Crystal record: KMg3ZnBi3 (R3m)

This crystal was modelled from KMg4Sb3 (R-3m; itself a constructed crystal) by replacing Sb by Bi, then replacing 25% of the Mg by Zn in an ordered pattern.

Method
We optimised the atoms and lattice with plane-wave r2SCAN in VASP, keeping the symmetry. For comparison we relaxed it with PBEsol (VASP) and the machine-learned potential PET-OMat-S.

Computing times, on virtual CPUs of a shared Intel Xeon server
Method | k-points | One run
r2SCAN (VASP) | 9×9×9 | 5.2 min on 8 CPUs
PBEsol (VASP) | 9×9×9 | 3.6 min on 2 CPUs
HSE06 (VASP) | 8×8×8 | 54 min on 16 CPUs
PET-OMat-S | n/a | under 1 s on 1 CPU
One run is the wall time to compute the 8-atom cell from scratch, at fixed geometry with those k-points, plus any analysis of its bands, orbitals and charges, which differs between methods. HSE06 (VASP) takes its exact exchange from every second k-point along each axis.

The density of states is a broadened average over interpolated bands, and can be 20% or more from the value at the Fermi level itself.

Structure
Trigonal, R3m (No. 160, hexagonal axes), with a = 4.793 Å, c = 37.598 Å
Zn 3a (0, 0, 0.1994)
Mg 3a (0, 0, 0.8029), 3a (0, 0, 0.4159), 3a (0, 0, 0.5826)
K 3a (0, 0, 0.9997)
Bi 3a (0, 0, 0.5010), 3a (0, 0, 0.2705), 3a (0, 0, 0.7280)

Stability
At 0 K, PET-OMat-S finds a vibration that is very soft or unstable.

Properties
Formation energy (eV/atom): r2SCAN gives −0.338, PBEsol gives −0.227, PET-OMat-S gives −0.214
Volume per atom (Å³): r2SCAN gives 31.17, PBEsol gives 30.71, PET-OMat-S gives 32.40
Bulk modulus (GPa): PET-OMat-S gives 23
Density of states within 0.4 eV of E_F (states/eV per atom): r2SCAN gives 0.10, PBEsol gives 0.14

It has no band gap in r2SCAN, and the states at the Fermi level are mainly Bi p. It has none in HSE06 either.